Relaxed structures from a DFT study of gaseous ZrCl4(NMe3); name: tetrachloro(trimethylamine)zirconium

They can include metastable forms and fragments. An ion may have rearranged or come apart. Learned potentials proposed many of the starting structures.

The neutral form of ZrCl4(NMe3) (3 C, 4 Cl, 9 H, 1 N and 1 Zr atoms, singlet), relaxed in ωB97X-D3(BJ):
18
pbc="F F F"
Zr 1.573 1.013 0.963
Cl 0.703 0.006 2.902
Cl 3.32 2.14 2.04
Cl 2.938 -0.26 -0.468
Cl 0.524 2.939 0.115
C -0.261 0.112 -1.619
N -0.273 -0.177 -0.168
C -1.577 0.252 0.386
C -0.138 -1.638 0.022
H 0.695 -0.209 -2.052
H -1.084 -0.428 -2.12
H -0.387 1.19 -1.783
H -2.399 -0.277 -0.128
H -1.701 1.333 0.245
H -1.617 0.021 1.458
H -0.155 -1.875 1.093
H 0.812 -1.98 -0.407
H -0.971 -2.164 -0.478

The cation of ZrCl4(NMe3) (3 C, 4 Cl, 9 H, 1 N and 1 Zr atoms, charge +1, doublet), relaxed in ωB97X-D3(BJ):
18
pbc="F F F"
Zr 2.291 1.464 1.401
Cl 1.047 0.087 2.798
Cl 4.006 2.538 2.471
Cl 2.989 0.084 -0.329
Cl 0.742 2.902 0.442
C -0.39 -0.056 -1.799
N -0.829 -0.53 -0.508
C -1.793 0.233 0.25
C -0.362 -1.803 -0.01
H 0.369 -0.728 -2.217
H -1.268 0 -2.468
H 0.015 0.963 -1.684
H -2.717 -0.366 0.345
H -2.003 1.187 -0.246
H -1.393 0.402 1.264
H -0.768 -1.996 0.99
H 0.74 -1.789 0.016
H -0.676 -2.592 -0.716

The anion of ZrCl4(NMe3) (3 C, 4 Cl, 9 H, 1 N and 1 Zr atoms, charge -1, doublet), relaxed in ωB97X-D3(BJ):
18
pbc="F F F"
Zr 1.599 1.021 0.958
Cl 0.606 0.009 2.977
Cl 3.519 2.194 1.954
Cl 2.999 -0.408 -0.468
Cl 0.369 3.038 0.279
C -0.242 0.111 -1.625
N -0.299 -0.195 -0.19
C -1.593 0.245 0.353
C -0.161 -1.643 0.019
H 0.724 -0.221 -2.029
H -1.063 -0.398 -2.171
H -0.33 1.197 -1.765
H -2.425 -0.287 -0.152
H -1.705 1.326 0.201
H -1.625 0.036 1.43
H -0.177 -1.854 1.097
H 0.797 -1.983 -0.394
H -0.99 -2.19 -0.476

The neutral form of ZrCl3(NMe3) (3 C, 3 Cl, 9 H, 1 N and 1 Zr atoms, doublet), relaxed in ωB97X-D3(BJ):
17
pbc="F F F"
Zr -1.624 -0.157 1.334
Cl -0.939 -2.365 1.93
Cl -3.903 -0.143 0.688
Cl -1.031 1.921 2.347
C 0.061 1.296 -0.857
N 0.187 0.016 -0.127
C 0.097 -1.1 -1.093
C 1.477 -0.036 0.591
H 0.839 1.369 -1.637
H -0.929 1.35 -1.334
H 0.163 2.134 -0.156
H 0.875 -0.998 -1.869
H 0.224 -2.055 -0.568
H -0.893 -1.088 -1.575
H 2.32 0.049 -0.118
H 1.524 0.793 1.311
H 1.553 -0.989 1.132

The cation of ZrCl3(NMe3) (3 C, 3 Cl, 9 H, 1 N and 1 Zr atoms, charge +1, singlet), relaxed in ωB97X-D3(BJ):
17
pbc="F F F"
Zr -1.429 -0.159 1.363
Cl -1.02 -2.165 2.386
Cl -3.383 -0.103 0.172
Cl -1.125 1.656 2.724
C -0.006 1.321 -0.86
N 0.165 0.018 -0.156
C 0.026 -1.118 -1.112
C 1.484 -0.037 0.536
H 0.772 1.43 -1.632
H -0.994 1.356 -1.34
H 0.087 2.146 -0.139
H 0.813 -1.055 -1.879
H 0.126 -2.07 -0.572
H -0.957 -1.071 -1.603
H 2.294 0.061 -0.203
H 1.557 0.789 1.258
H 1.589 -0.998 1.058

The anion of ZrCl3(NMe3) (3 C, 3 Cl, 9 H, 1 N and 1 Zr atoms, charge -1, triplet), relaxed in ωB97X-D3(BJ):
17
pbc="F F F"
Zr 1.684 1.396 0.388
Cl 2.496 0.616 -1.871
Cl 3.423 1.467 2.122
Cl -0.152 3.11 0.651
C -1.069 -0.161 1.147
N -0.182 -0.17 -0.021
C -0.929 0.24 -1.218
C 0.371 -1.515 -0.213
H -1.465 0.852 1.293
H -1.906 -0.879 1.017
H -0.491 -0.439 2.041
H -1.318 1.256 -1.067
H -1.772 -0.454 -1.416
H -0.248 0.244 -2.081
H 0.952 -1.796 0.678
H -0.439 -2.259 -0.37
H 1.045 -1.509 -1.079
